Relaxed point defects in RbYSSe (R3m)

Each is one defect in a periodic cell, named by the atoms that it adds and removes. Nearby atoms may have rearranged, and its site needn't be the most stable one. Unless it was free, the lattice is the bulk crystal's, which may come from another functional.

One S vacancy (Rb12S11Se12Y12, charge +2), loosely relaxed in r2SCAN:
47
Lattice="-8.2866 2.3921 -7.8053 -2.0716 -8.3724 -7.8053 -10.3582 1.1961 7.8053" pbc="T T T"
Rb -10.353 -5.975 -15.578
Se -12.351 -4.824 -13.05
Y -10.348 -3.305 -11.735
S -6.249 -6.023 -10.144
S -12.372 -2.396 -10.148
S -8.344 -2.395 -10.143
Rb -16.593 -4.76 -7.804
Rb -4.155 -4.806 -7.788
Rb -10.327 -1.163 -7.779
Rb -6.242 -1.192 -7.788
Rb -12.501 -4.733 -7.717
Rb -8.221 -4.745 -7.709
Se -8.27 -7.182 -5.372
Se -10.357 -3.568 -5.372
Se -12.552 -0.067 -5.443
Se -18.713 -3.625 -5.259
Se -14.543 -3.599 -5.346
Se -6.189 -3.57 -5.342
Se -8.284 0.093 -5.244
Y -10.623 1.045 -3.94
Y -5.966 1.067 -3.931
Y -10.334 -5.965 -3.777
Y -6.211 -5.98 -3.762
Y -12.474 -2.443 -3.752
Y -8.287 -2.384 -3.763
Y -14.571 1.186 -3.751
Y -14.438 -5.985 -3.746
Y -16.594 -2.4 -3.731
Y -4.138 -2.385 -3.724
S -10.371 -1.16 -2.363
S -12.408 2.366 -2.363
S -12.417 -4.786 -2.326
S -8.276 -4.775 -2.347
S -14.523 -1.207 -2.326
S -2.057 -1.186 -2.33
S -6.193 -1.14 -2.342
S -16.571 2.408 -2.325
Rb -12.402 0.018 -0.059
Rb -10.349 -3.612 0.002
Rb -6.265 -3.615 -0.018
Rb -4.1 0.015 0.025
Rb -8.28 -0.085 0.089
Se -12.421 -2.273 2.37
Se -14.397 1.149 2.368
Se -10.333 1.213 2.422
Se -8.319 -2.418 2.458
Y -10.331 -1.136 4.059

One S vacancy (Rb12S11Se12Y12, charge +1, atomic moments summing to 0.3 μB), loosely relaxed in r2SCAN:
47
Lattice="-8.2866 2.3921 -7.8053 -2.0716 -8.3724 -7.8053 -10.3582 1.1961 7.8053" pbc="T T T"
Rb -10.356 -5.977 -15.581
Y -10.353 -3.458 -11.64
S -12.401 -2.387 -10.153
S -6.224 -6 -10.147
S -8.311 -2.386 -10.146
Rb -16.585 -4.766 -7.798
Rb -12.442 -4.772 -7.778
Rb -8.28 -4.779 -7.778
Rb -4.149 -4.796 -7.79
Rb -10.339 -1.176 -7.783
Rb -6.231 -1.192 -7.79
Se -8.281 -7.178 -5.373
Se -14.516 -3.594 -5.362
Se -10.358 -3.578 -5.373
Se -6.206 -3.581 -5.36
Se -12.468 -0.018 -5.384
Se -4.106 -7.193 -5.304
Se -18.678 -3.605 -5.316
Se -8.285 0.045 -5.304
Y -14.467 -5.984 -3.759
Y -10.346 -5.971 -3.774
Y -6.218 -5.982 -3.766
Y -16.585 -2.395 -3.754
Y -12.452 -2.424 -3.757
Y -8.292 -2.39 -3.766
Y -10.481 1.128 -3.838
Y -6.102 1.139 -3.834
Y -14.543 1.197 -3.757
Y -4.141 -2.388 -3.746
S -12.423 -4.787 -2.332
S -8.281 -4.778 -2.343
S -14.512 -1.2 -2.335
S -10.369 -1.179 -2.349
S -6.198 -1.17 -2.347
S -2.063 -1.189 -2.334
S -16.575 2.403 -2.331
S -12.423 2.379 -2.348
Rb -10.35 -3.604 0.008
Rb -6.235 -3.598 0.004
Rb -12.421 0.008 -0.011
Rb -8.285 -0.013 0.026
Rb -4.118 0.012 0.022
Se -12.421 -2.361 2.414
Se -8.301 -2.397 2.442
Se -14.473 1.193 2.414
Se -10.343 1.207 2.426
Y -10.345 -1.161 4.046

One Se vacancy (Rb12S12Se11Y12, charge +2), relaxed in r2SCAN:
47
Lattice="-8.2866 2.3921 -7.8053 -2.0716 -8.3724 -7.8053 -10.3582 1.1961 7.8053" pbc="T T T"
Y -10.564 -3.479 -11.406
S -10.292 -5.942 -10.229
S -6.289 -5.94 -10.247
S -8.288 -2.476 -10.246
S -12.502 -2.354 -10.09
Rb -16.526 -4.815 -7.874
Rb -12.44 -4.804 -7.768
Rb -8.288 -4.785 -7.806
Rb -4.169 -4.797 -7.793
Rb -14.512 -1.202 -7.751
Rb -10.328 -1.179 -7.775
Rb -6.239 -1.212 -7.793
Se -8.296 -7.178 -5.392
Se -4.069 -7.141 -5.364
Se -14.566 -3.564 -5.356
Se -10.364 -3.594 -5.39
Se -6.218 -3.59 -5.382
Se -12.411 0.012 -5.38
Se -8.22 0.048 -5.366
Y -14.51 -5.977 -3.784
Y -10.383 -5.995 -3.779
Y -6.269 -5.975 -3.796
Y -12.379 -2.384 -3.793
Y -8.308 -2.438 -3.797
Y -4.144 -2.392 -3.807
Y -14.469 1.237 -3.793
Y -10.346 1.203 -3.791
Y -16.359 -2.268 -3.602
Y -6.224 0.961 -3.6
S -10.335 -1.186 -2.364
S -2.089 -1.206 -2.369
S -12.409 2.407 -2.364
S -12.443 -4.778 -2.35
S -8.307 -4.794 -2.343
S -6.218 -1.279 -2.283
S -14.418 -1.147 -2.284
S -16.574 2.377 -2.349
Rb -10.362 -3.533 -0.068
Rb -12.41 0.011 0.035
Rb -8.309 0.001 0.038
Rb -4.114 0.017 0.03
Se -12.429 -2.466 2.441
Se -14.565 1.235 2.44
Se -10.376 1.185 2.435
Se -8.299 -2.458 2.45
Y -10.361 -1.205 4.023
Rb -10.401 1.173 7.73

One Se vacancy (Rb12S12Se11Y12, charge +1, atomic moments summing to 0.4 μB), loosely relaxed in r2SCAN:
47
Lattice="-8.2866 2.3921 -7.8053 -2.0716 -8.3724 -7.8053 -10.3582 1.1961 7.8053" pbc="T T T"
Y -10.424 -3.548 -11.508
S -10.334 -5.966 -10.183
S -6.243 -5.961 -10.186
S -8.285 -2.426 -10.186
S -12.434 -2.395 -10.14
Rb -16.585 -4.78 -7.807
Rb -12.433 -4.795 -7.783
Rb -8.29 -4.786 -7.8
Rb -4.161 -4.791 -7.794
Rb -14.494 -1.192 -7.786
Rb -10.342 -1.188 -7.784
Rb -6.23 -1.208 -7.794
Se -8.289 -7.181 -5.38
Se -4.099 -7.162 -5.367
Se -14.54 -3.58 -5.368
Se -10.363 -3.588 -5.379
Se -6.215 -3.588 -5.364
Se -12.423 0.004 -5.375
Se -8.253 0.032 -5.367
Y -14.51 -5.981 -3.774
Y -10.366 -5.985 -3.777
Y -6.238 -5.984 -3.78
Y -12.41 -2.389 -3.783
Y -8.302 -2.409 -3.78
Y -4.134 -2.387 -3.791
Y -14.49 1.212 -3.783
Y -10.358 1.196 -3.775
Y -16.5 -2.349 -3.703
Y -6.214 1.119 -3.702
S -12.436 -4.783 -2.348
S -8.29 -4.786 -2.34
S -14.498 -1.194 -2.336
S -10.354 -1.198 -2.344
S -6.219 -1.199 -2.334
S -2.072 -1.196 -2.345
S -16.575 2.386 -2.348
S -12.429 2.397 -2.344
Rb -12.416 -7.167 -0.003
Rb -10.361 -3.6 -0.002
Rb -12.429 0.001 0.015
Rb -8.297 0.002 0.023
Rb -4.128 0.009 0.021
Se -12.43 -2.433 2.434
Se -8.299 -2.428 2.437
Se -14.537 1.217 2.434
Se -10.367 1.191 2.439
Y -10.363 -1.203 4.031

One Y vacancy (Rb12S12Se12Y11, charge -3), relaxed in r2SCAN:
47
Lattice="-8.2866 2.3921 -7.8053 -2.0716 -8.3724 -7.8053 -10.3582 1.1961 7.8053" pbc="T T T"
Y -10.356 -3.591 -11.577
S -6.255 -5.976 -10.157
S -8.299 -2.436 -10.157
S -10.357 -5.985 -10.125
S -12.374 -2.389 -10.144
Rb -16.629 -4.761 -7.899
Rb -4.244 -4.765 -7.776
Rb -6.244 -1.299 -7.776
Rb -14.374 -1.128 -7.762
Rb -10.317 -1.137 -7.791
Rb -12.393 -4.8 -7.719
Rb -8.342 -4.821 -7.713
Se -8.165 -7.234 -5.412
Se -4.108 -7.185 -5.361
Se -18.639 -3.59 -5.393
Se -14.53 -3.584 -5.422
Se -6.215 -3.592 -5.351
Se -10.343 -3.461 -5.414
Se -8.27 0.028 -5.361
Se -12.411 0.009 -5.321
Y -14.408 -5.97 -3.795
Y -12.395 -2.481 -3.775
Y -16.572 -2.396 -3.772
Y -4.137 -2.393 -3.771
Y -10.356 1.191 -3.764
Y -6.212 1.192 -3.771
Y -14.559 1.263 -3.773
Y -6.304 -5.988 -3.745
Y -8.335 -2.471 -3.746
S -14.515 -1.21 -2.386
S -10.355 -1.181 -2.302
S -6.181 -1.157 -2.339
S -2.069 -1.2 -2.35
S -12.411 2.379 -2.303
S -12.663 -4.67 -2.236
S -8.042 -4.646 -2.207
S -16.588 2.127 -2.235
Rb -12.356 -7.139 -0.093
Rb -10.362 -3.655 -0.094
Rb -12.513 -0.054 -0.01
Rb -4.069 0 0.014
Rb -8.277 0.031 0.087
Se -12.44 -2.429 2.426
Se -8.293 -2.426 2.384
Se -10.482 1.119 2.36
Se -14.535 1.2 2.426
Y -10.297 -1.129 4.011

One Y vacancy (Rb12S12Se12Y11, charge -2, atomic moments summing to 0.6 μB), relaxed in r2SCAN:
47
Lattice="-8.2866 2.3921 -7.8053 -2.0716 -8.3724 -7.8053 -10.3582 1.1961 7.8053" pbc="T T T"
Y -10.356 -3.592 -11.585
S -6.261 -5.978 -10.151
S -12.379 -2.385 -10.155
S -10.355 -5.983 -10.137
S -8.303 -2.442 -10.15
Rb -16.632 -4.758 -7.896
Rb -12.415 -4.777 -7.753
Rb -4.233 -4.764 -7.762
Rb -6.239 -1.292 -7.762
Rb -14.406 -1.145 -7.776
Rb -10.32 -1.129 -7.818
Rb -8.346 -4.824 -7.719
Se -8.165 -7.28 -5.407
Se -4.125 -7.18 -5.367
Se -18.645 -3.592 -5.39
Se -14.531 -3.581 -5.408
Se -10.382 -3.439 -5.41
Se -8.278 0.017 -5.367
Se -6.22 -3.597 -5.35
Se -12.421 0.003 -5.341
Y -14.437 -5.934 -3.753
Y -16.585 -2.405 -3.775
Y -4.129 -2.387 -3.783
Y -10.354 1.195 -3.763
Y -6.213 1.192 -3.781
Y -6.275 -5.982 -3.734
Y -12.438 -2.458 -3.738
Y -8.318 -2.45 -3.741
Y -14.558 1.209 -3.731
S -14.526 -1.217 -2.354
S -6.18 -1.163 -2.351
S -2.059 -1.194 -2.361
S -8.075 -4.666 -2.255
S -10.36 -1.177 -2.31
S -12.412 2.375 -2.307
S -12.654 -4.67 -2.24
S -16.581 2.133 -2.239
Rb -12.356 -7.138 -0.09
Rb -10.361 -3.656 -0.09
Rb -12.481 -0.034 -0.011
Rb -8.268 -0.001 0.049
Rb -4.063 -0.007 -0.017
Se -12.414 -2.402 2.422
Se -8.289 -2.429 2.399
Se -14.498 1.209 2.422
Se -10.41 1.158 2.392
Y -10.282 -1.175 4.055

One interstitial S atom (Rb12S13Se12Y12, charge -2), relaxed in r2SCAN:
49
Lattice="-8.2866 2.3921 -7.8053 -2.0716 -8.3724 -7.8053 -10.3582 1.1961 7.8053" pbc="T T T"
Y -10.285 -3.61 -11.693
S -10.331 -5.966 -10.221
S -6.191 -5.914 -10.181
S -8.216 -2.406 -10.18
S -12.004 -2.585 -10.111
Rb -8.339 -4.815 -7.862
Rb -16.539 -4.842 -7.827
Rb -12.401 -4.804 -7.824
Rb -10.296 -1.2 -7.782
Rb -14.456 -1.171 -7.316
Se -6.241 -3.604 -5.597
Se -18.529 -3.521 -5.502
Se -8.289 -7.181 -5.388
Se -4.144 -7.17 -5.392
Se -10.363 -3.59 -5.387
Se -8.281 -0.006 -5.392
Se -14.465 -3.646 -5.346
Se -12.365 0.037 -5.307
Y -10.467 -6.045 -3.877
Y -6.196 1.269 -3.888
Y -14.558 -6.029 -3.775
Y -16.548 -2.378 -3.783
Y -12.383 -2.414 -3.755
Y -14.497 1.246 -3.755
Y -10.301 1.228 -3.776
Y -6.235 -5.856 -3.679
Y -8.188 -2.472 -3.679
Y -4.288 -2.476 -3.631
S -12.51 -4.803 -2.373
S -6.266 -3.619 -2.366
S -14.472 -1.181 -2.366
S -16.629 2.33 -2.373
S -8.743 -5.049 -2.306
S -10.336 -1.19 -2.334
S -2.092 -1.209 -2.309
S -6.17 -0.733 -2.305
S -12.412 2.407 -2.335
Rb -12.4 -7.159 -0.015
Rb -14.485 -3.598 -0.016
Rb -10.391 -3.532 -0.022
Rb -16.573 0.018 -0.016
Rb -12.469 -0.023 -0.019
Rb -8.29 0.034 -0.017
Rb -4.115 0.056 0.023
Se -12.47 -2.373 2.409
Se -10.473 1.13 2.371
Se -14.503 1.151 2.409
Se -8.319 -2.332 2.459
Y -10.428 -1.222 4.031

One interstitial S atom (Rb12S13Se12Y12, charge -1, atomic moments summing to 0.7 μB), relaxed in r2SCAN:
49
Lattice="-8.2866 2.3921 -7.8053 -2.0716 -8.3724 -7.8053 -10.3582 1.1961 7.8053" pbc="T T T"
Y -10.287 -3.591 -11.657
S -10.306 -5.951 -10.173
S -6.192 -5.937 -10.17
S -8.235 -2.393 -10.169
S -12.111 -2.467 -10.15
Rb -16.528 -4.811 -7.805
Rb -12.42 -4.758 -7.837
Rb -8.306 -4.793 -7.844
Rb -10.291 -1.173 -7.787
Rb -14.329 -1.079 -7.284
Se -6.219 -3.592 -5.555
Se -18.554 -3.539 -5.46
Se -8.285 -7.197 -5.416
Se -4.118 -7.169 -5.384
Se -10.37 -3.576 -5.415
Se -8.265 0.006 -5.378
Se -14.47 -3.618 -5.346
Se -12.318 0.063 -5.255
Y -10.487 -6.053 -3.936
Y -14.549 -6.019 -3.782
Y -6.226 -5.941 -3.775
Y -16.55 -2.378 -3.774
Y -8.244 -2.44 -3.751
Y -6.183 1.253 -3.849
Y -4.277 -2.473 -3.679
Y -12.385 -2.411 -3.746
Y -14.497 1.24 -3.744
Y -10.273 1.238 -3.742
S -12.474 -4.814 -2.387
S -14.472 -1.181 -2.361
S -16.619 2.372 -2.386
S -8.752 -5.03 -2.332
S -6.61 -3.854 -2.266
S -10.321 -1.197 -2.336
S -2.094 -1.207 -2.337
S -6.132 -0.897 -2.344
S -12.41 2.422 -2.34
Rb -12.394 -7.159 -0.016
Rb -14.471 -3.6 -0.023
Rb -10.376 -3.532 0.009
Rb -16.567 0.033 -0.021
Rb -12.466 -0.02 -0.021
Rb -8.265 0.002 -0.03
Rb -4.093 0.044 0.014
Se -10.461 1.139 2.346
Se -12.465 -2.374 2.415
Se -14.505 1.158 2.415
Se -8.304 -2.346 2.462
Y -10.417 -1.215 4.027

One interstitial Se atom (Rb12S12Se13Y12, charge -2), loosely relaxed in r2SCAN:
49
Lattice="-8.2866 2.3921 -7.8053 -2.0716 -8.3724 -7.8053 -10.3582 1.1961 7.8053" pbc="T T T"
Y -10.268 -3.621 -11.744
S -10.309 -5.954 -10.226
S -6.199 -5.923 -10.179
S -11.979 -2.59 -10.187
S -8.231 -2.408 -10.176
Rb -16.512 -4.797 -7.854
Rb -8.331 -4.811 -7.857
Rb -12.416 -4.771 -7.846
Rb -10.338 -1.198 -7.797
Rb -14.444 -1.163 -7.09
Se -6.243 -3.604 -5.552
Se -18.493 -3.502 -5.535
Se -8.287 -7.202 -5.408
Se -4.153 -7.181 -5.415
Se -10.38 -3.578 -5.408
Se -8.294 -0.008 -5.414
Se -14.466 -3.68 -5.303
Se -12.332 0.057 -5.253
Y -10.495 -6.061 -3.936
Y -6.198 1.289 -3.939
Y -14.56 -6.046 -3.765
Y -16.556 -2.38 -3.757
Y -10.275 1.243 -3.767
Y -6.238 -5.877 -3.686
Y -8.209 -2.465 -3.685
Y -12.379 -2.422 -3.732
Y -14.504 1.252 -3.732
Y -4.278 -2.47 -3.63
S -8.776 -5.067 -2.394
S -12.507 -4.812 -2.371
S -14.474 -1.183 -2.354
S -6.162 -0.708 -2.382
S -16.635 2.339 -2.37
S -10.328 -1.187 -2.333
S -2.1 -1.216 -2.303
S -12.407 2.412 -2.336
Se -6.279 -3.625 -2.151
Rb -12.394 -7.156 -0.023
Rb -14.494 -3.601 -0.011
Rb -10.338 -3.531 -0.048
Rb -16.58 0.013 -0.012
Rb -12.471 -0.024 -0.031
Rb -8.267 0.003 -0.04
Rb -4.134 0.016 0.007
Se -10.496 1.117 2.343
Se -12.457 -2.369 2.386
Se -14.495 1.16 2.385
Se -8.346 -2.316 2.498
Y -10.44 -1.217 4.038

One interstitial Se atom (Rb12S12Se13Y12, charge -1, atomic moments summing to 0.7 μB), relaxed in r2SCAN:
49
Lattice="-8.2866 2.3921 -7.8053 -2.0716 -8.3724 -7.8053 -10.3582 1.1961 7.8053" pbc="T T T"
Y -10.279 -3.588 -11.675
S -10.293 -5.943 -10.174
S -6.194 -5.941 -10.167
S -12.087 -2.46 -10.178
S -8.24 -2.393 -10.166
Rb -12.436 -4.735 -7.852
Rb -16.513 -4.777 -7.822
Rb -8.307 -4.794 -7.845
Rb -10.305 -1.163 -7.793
Rb -14.294 -1.06 -7.124
Se -6.228 -3.598 -5.538
Se -18.542 -3.531 -5.471
Se -8.289 -7.216 -5.433
Se -4.116 -7.178 -5.39
Se -10.389 -3.57 -5.432
Se -8.271 0.014 -5.385
Se -14.472 -3.63 -5.324
Se -12.285 0.083 -5.209
Y -10.519 -6.072 -3.98
Y -6.176 1.26 -3.867
Y -14.55 -6.023 -3.782
Y -6.233 -5.962 -3.797
Y -16.556 -2.382 -3.76
Y -8.267 -2.431 -3.778
Y -4.261 -2.462 -3.693
Y -12.384 -2.414 -3.728
Y -14.499 1.243 -3.727
Y -10.257 1.249 -3.724
S -8.81 -5.07 -2.393
S -12.481 -4.819 -2.39
S -14.477 -1.183 -2.353
S -6.112 -0.877 -2.373
S -16.627 2.367 -2.389
S -10.311 -1.201 -2.334
S -2.096 -1.208 -2.341
S -12.41 2.432 -2.337
Se -6.62 -3.854 -2.121
Rb -12.386 -7.153 -0.024
Rb -14.476 -3.604 -0.02
Rb -10.333 -3.537 -0.01
Rb -16.573 0.029 -0.018
Rb -12.47 -0.023 -0.036
Rb -8.252 -0.024 -0.045
Rb -4.091 0.028 0.008
Se -10.486 1.123 2.319
Se -12.457 -2.372 2.394
Se -14.498 1.164 2.394
Se -8.315 -2.342 2.484
Y -10.422 -1.216 4.026

One interstitial Y atom (Rb12S12Se12Y13, charge +3), relaxed in r2SCAN:
49
Lattice="-8.2866 2.3921 -7.8053 -2.0716 -8.3724 -7.8053 -10.3582 1.1961 7.8053" pbc="T T T"
Y -10.4 -3.668 -11.577
S -6.264 -6.09 -10.234
S -12.433 -2.392 -10.169
S -8.405 -2.381 -10.232
S -10.39 -5.999 -10.139
Rb -4.204 -5.434 -7.979
Rb -6.807 -0.923 -7.979
Rb -20.677 -4.76 -7.769
Rb -8.316 -4.801 -7.83
Rb -16.546 -4.716 -7.806
Rb -12.41 -4.674 -7.752
Rb -14.543 -1.219 -7.736
Rb -10.479 -1.184 -7.736
Se -6.114 -3.529 -5.516
Se -8.25 -7.177 -5.364
Se -18.659 -3.596 -5.371
Se -10.34 -3.555 -5.364
Se -4.158 -7.238 -5.344
Se -14.507 -3.538 -5.265
Se -8.348 0.019 -5.344
Se -12.514 -0.049 -5.247
Y -14.427 -5.961 -3.799
Y -6.206 -6.016 -3.774
Y -10.283 -5.936 -3.781
Y -8.314 -2.366 -3.774
Y -10.396 1.174 -3.767
Y -6.306 1.2 -3.773
Y -16.668 -2.447 -3.729
Y -12.37 -2.426 -3.702
Y -14.501 1.265 -3.702
Y -4.111 -2.374 -3.498
S -12.381 -4.822 -2.359
S -8.206 -4.738 -2.396
S -6.216 -1.199 -2.364
S -16.581 2.454 -2.358
S -10.291 -1.227 -2.338
S -2.028 -1.17 -2.332
S -12.423 2.466 -2.338
S -14.513 -1.204 -1.845
Rb -11.853 0.333 -0.144
Rb -10.286 -3.6 -0.002
Rb -4.194 -0.112 0.07
Rb -8.181 -0.039 0.054
Y -14.487 -1.188 0.871
Se -12.507 -2.344 2.291
Se -14.498 1.105 2.292
Se -8.247 -2.421 2.541
Se -10.281 1.24 2.459
Y -10.304 -1.141 4.007

One interstitial Y atom (Rb12S12Se12Y13, charge +2, atomic moments summing to 0.6 μB), loosely relaxed in r2SCAN:
49
Lattice="-8.2866 2.3921 -7.8053 -2.0716 -8.3724 -7.8053 -10.3582 1.1961 7.8053" pbc="T T T"
Y -10.396 -3.643 -11.585
S -6.266 -6.078 -10.223
S -8.389 -2.389 -10.212
S -10.382 -5.985 -10.128
S -12.438 -2.41 -10.148
Rb -4.19 -5.389 -7.975
Rb -6.755 -0.928 -7.976
Rb -20.677 -4.76 -7.777
Rb -8.317 -4.801 -7.819
Rb -16.548 -4.72 -7.807
Rb -12.414 -4.691 -7.752
Rb -14.539 -1.217 -7.743
Rb -10.467 -1.187 -7.744
Se -6.154 -3.533 -5.519
Se -8.25 -7.19 -5.358
Se -4.157 -7.235 -5.356
Se -18.65 -3.597 -5.364
Se -10.355 -3.554 -5.354
Se -8.345 0.019 -5.356
Se -14.507 -3.549 -5.28
Se -12.502 -0.044 -5.249
Y -14.432 -5.964 -3.791
Y -6.203 -5.998 -3.777
Y -10.298 -5.948 -3.784
Y -8.291 -2.373 -3.786
Y -10.384 1.182 -3.768
Y -6.303 1.195 -3.772
Y -16.642 -2.432 -3.718
Y -12.397 -2.424 -3.686
Y -14.52 1.241 -3.694
Y -4.094 -2.417 -3.542
S -8.224 -4.741 -2.39
S -6.2 -1.199 -2.362
S -16.586 2.456 -2.35
S -12.374 -4.82 -2.344
S -10.285 -1.221 -2.349
S -2.036 -1.159 -2.319
S -12.422 2.463 -2.349
S -14.53 -1.22 -1.9
Rb -11.903 0.3 -0.148
Rb -10.31 -3.579 0.009
Rb -8.189 -0.042 0.045
Rb -4.191 -0.103 0.058
Y -14.488 -1.171 0.877
Se -12.467 -2.332 2.326
Se -14.481 1.136 2.314
Se -10.293 1.232 2.449
Se -8.247 -2.424 2.529
Y -10.335 -1.161 3.999

S in place of one Rb atom (Rb11S13Se12Y12, charge +1), relaxed in r2SCAN:
48
Lattice="-8.2866 2.3921 -7.8053 -2.0716 -8.3724 -7.8053 -10.3582 1.1961 7.8053" pbc="T T T"
S -10.384 -4.959 -14.475
Se -12.256 -4.993 -13.228
Y -10.352 -3.515 -11.461
S -6.288 -5.942 -10.253
S -10.361 -5.991 -10.157
S -12.434 -2.409 -10.159
S -8.266 -2.4 -10.172
Rb -16.648 -4.861 -7.869
Rb -12.448 -4.775 -7.804
Rb -8.281 -4.776 -7.821
Rb -14.487 -1.217 -7.778
Rb -10.27 -1.062 -7.804
Rb -6.3 -1.064 -7.801
Se -18.85 -3.795 -5.453
Se -8.198 -7.156 -5.427
Se -14.598 -3.588 -5.407
Se -10.356 -3.595 -5.423
Se -6.198 -3.617 -5.401
Se -12.394 -0.018 -5.379
Se -8.292 -0.055 -5.298
Y -14.517 -5.998 -3.802
Y -10.403 -6.003 -3.813
Y -12.431 -2.454 -3.827
Y -8.296 -2.449 -3.791
Y -4.113 -2.401 -3.804
Y -14.48 1.229 -3.84
Y -6.31 -5.89 -3.72
Y -16.45 -2.285 -3.694
Y -10.334 1.009 -3.673
Y -6.253 1.019 -3.685
S -12.448 -4.802 -2.434
S -2.078 -1.196 -2.418
S -16.539 2.386 -2.441
S -12.365 2.424 -2.44
S -8.302 -4.819 -2.337
S -10.373 -1.307 -2.306
S -6.207 -1.292 -2.311
S -14.476 -1.17 -2.341
Rb -4.04 -0.027 -0.071
Rb -14.463 -3.654 -0.044
Rb -10.423 -3.69 -0.02
Rb -12.448 -0.017 0.017
Rb -8.268 -0.033 0.027
Se -12.422 -2.452 2.437
Se -8.296 -2.432 2.406
Se -14.541 1.179 2.422
Se -10.371 1.188 2.378
Y -10.351 -1.161 4.019

S in place of one Rb atom (Rb11S13Se12Y12, charge +3), loosely relaxed in r2SCAN:
48
Lattice="-8.2866 2.3921 -7.8053 -2.0716 -8.3724 -7.8053 -10.3582 1.1961 7.8053" pbc="T T T"
S -10.369 -5.973 -14.223
Y -10.36 -3.46 -11.415
S -10.365 -5.984 -10.253
S -6.226 -5.922 -10.195
S -12.483 -2.421 -10.191
S -8.242 -2.435 -10.187
Rb -10.357 -1.133 -7.891
Rb -16.641 -4.862 -7.845
Rb -12.424 -4.762 -7.777
Rb -8.297 -4.794 -7.811
Rb -14.472 -1.179 -7.753
Se -3.891 -7.333 -5.565
Se -18.933 -3.749 -5.565
Se -8.296 0.32 -5.583
Se -8.196 -7.15 -5.409
Se -14.578 -3.58 -5.395
Se -6.251 -3.612 -5.373
Se -10.287 -3.531 -5.409
Se -12.361 0.038 -5.38
Y -14.477 -6 -3.789
Y -10.434 -6.028 -3.804
Y -12.401 -2.428 -3.844
Y -4.125 -2.381 -3.829
Y -14.52 1.233 -3.844
Y -6.382 -5.905 -3.661
Y -8.302 -2.583 -3.663
Y -16.354 -2.262 -3.651
Y -10.471 1.129 -3.601
Y -6.107 1.132 -3.614
S -12.425 -4.776 -2.426
S -10.313 -1.222 -2.376
S -6.27 -1.227 -2.392
S -2.09 -1.211 -2.417
S -16.562 2.388 -2.425
S -12.43 2.436 -2.373
S -8.34 -4.818 -2.273
S -14.401 -1.142 -2.336
Rb -14.45 -3.605 -0.068
Rb -16.56 0.048 -0.068
Rb -4.087 -0.036 -0.089
Rb -10.457 -3.604 -0.04
Rb -12.433 -0.006 0.047
Rb -8.262 -0.008 0.025
Se -12.444 -2.46 2.432
Se -8.313 -2.463 2.404
Se -14.567 1.219 2.431
Se -10.362 1.189 2.381
Y -10.358 -1.174 4.018

S in place of one Rb atom (Rb11S13Se12Y12, charge -1), relaxed in r2SCAN:
48
Lattice="-8.2866 2.3921 -7.8053 -2.0716 -8.3724 -7.8053 -10.3582 1.1961 7.8053" pbc="T T T"
Y -10.364 -3.57 -11.521
S -10.375 -5.959 -10.057
S -6.156 -5.962 -10.111
S -8.278 -2.363 -10.134
S -12.467 -2.335 -10.137
Rb -4.042 -4.926 -7.785
Rb -16.954 -4.803 -7.782
Rb -8.257 -4.771 -7.801
Rb -12.488 -4.729 -7.79
Rb -10.363 -1.157 -7.839
S -8.282 1.112 -7.278
Se -8.237 -7.169 -5.436
Se -14.552 -3.571 -5.416
Se -10.338 -3.563 -5.418
Se -6.227 -3.584 -5.394
Se -12.413 0.023 -5.361
Se -8.308 0.161 -5.269
Se -4.144 -7.15 -5.235
Se -18.67 -3.562 -5.247
Y -14.482 -5.979 -3.808
Y -10.371 -6.002 -3.831
Y -6.23 -5.965 -3.757
Y -16.583 -2.37 -3.76
Y -12.442 -2.4 -3.808
Y -8.293 -2.444 -3.774
Y -4.147 -2.362 -3.808
Y -14.534 1.207 -3.819
Y -10.447 1.275 -3.662
Y -6.156 1.277 -3.679
S -2.098 -1.19 -2.482
S -16.563 2.397 -2.488
S -12.416 -4.773 -2.443
S -8.322 -4.765 -2.355
S -14.478 -1.193 -2.364
S -10.343 -1.193 -2.361
S -6.239 -1.172 -2.368
S -12.522 2.424 -2.283
Rb -10.461 -3.74 0.019
Rb -6.225 -3.555 0.004
Rb -16.559 0.022 -0.032
Rb -12.472 -0.006 0.018
Rb -8.257 -0.026 0.006
Rb -3.775 -0.039 0.027
Se -12.443 -2.404 2.422
Se -8.315 -2.415 2.395
Se -14.545 1.243 2.43
Se -10.363 1.201 2.364
Y -10.372 -1.182 4.036

S in place of one Rb atom (Rb11S13Se12Y12, charge -3), relaxed in r2SCAN:
48
Lattice="-8.2866 2.3921 -7.8053 -2.0716 -8.3724 -7.8053 -10.3582 1.1961 7.8053" pbc="T T T"
Y -10.36 -3.54 -11.531
S -6.21 -5.949 -10.122
S -8.294 -2.457 -10.082
S -12.479 -2.37 -10.117
S -10.374 -5.97 -10.045
S -8.268 1.082 -8.505
Rb -4.052 -4.922 -7.771
Rb -16.896 -4.763 -7.772
Rb -12.471 -4.768 -7.756
Rb -8.281 -4.776 -7.807
Rb -10.323 -1.098 -7.799
Rb -6.244 -1.128 -7.786
Se -8.179 -7.156 -5.498
Se -14.561 -3.554 -5.418
Se -6.294 -3.621 -5.402
Se -10.342 -3.549 -5.398
Se -12.343 -0.025 -5.39
Se -4.113 -7.179 -5.258
Se -18.696 -3.583 -5.271
Se -8.294 -0.014 -5.193
Y -4.221 -2.405 -3.868
Y -14.44 1.164 -3.881
Y -14.551 -5.968 -3.807
Y -10.32 -5.978 -3.822
Y -12.446 -2.416 -3.779
Y -16.623 -2.35 -3.757
Y -6.213 -6.005 -3.75
Y -8.297 -2.371 -3.721
Y -10.33 1.194 -3.711
Y -6.249 1.2 -3.722
S -2.468 -1.074 -2.55
S -16.166 2.519 -2.566
S -12.425 -4.756 -2.436
S -8.281 -4.771 -2.318
S -14.478 -1.21 -2.344
S -10.405 -1.235 -2.265
S -6.236 -1.198 -2.283
S -12.418 2.38 -2.3
Rb -6.233 -3.544 0.037
Rb -3.827 -0.01 0.038
Rb -10.468 -3.736 0.062
Rb -12.464 -0.002 0.068
Rb -8.306 -0.034 0.076
Se -14.592 1.261 2.368
Se -12.418 -2.374 2.508
Se -8.342 -2.375 2.495
Se -10.365 1.177 2.501
Y -10.357 -0.948 4.674
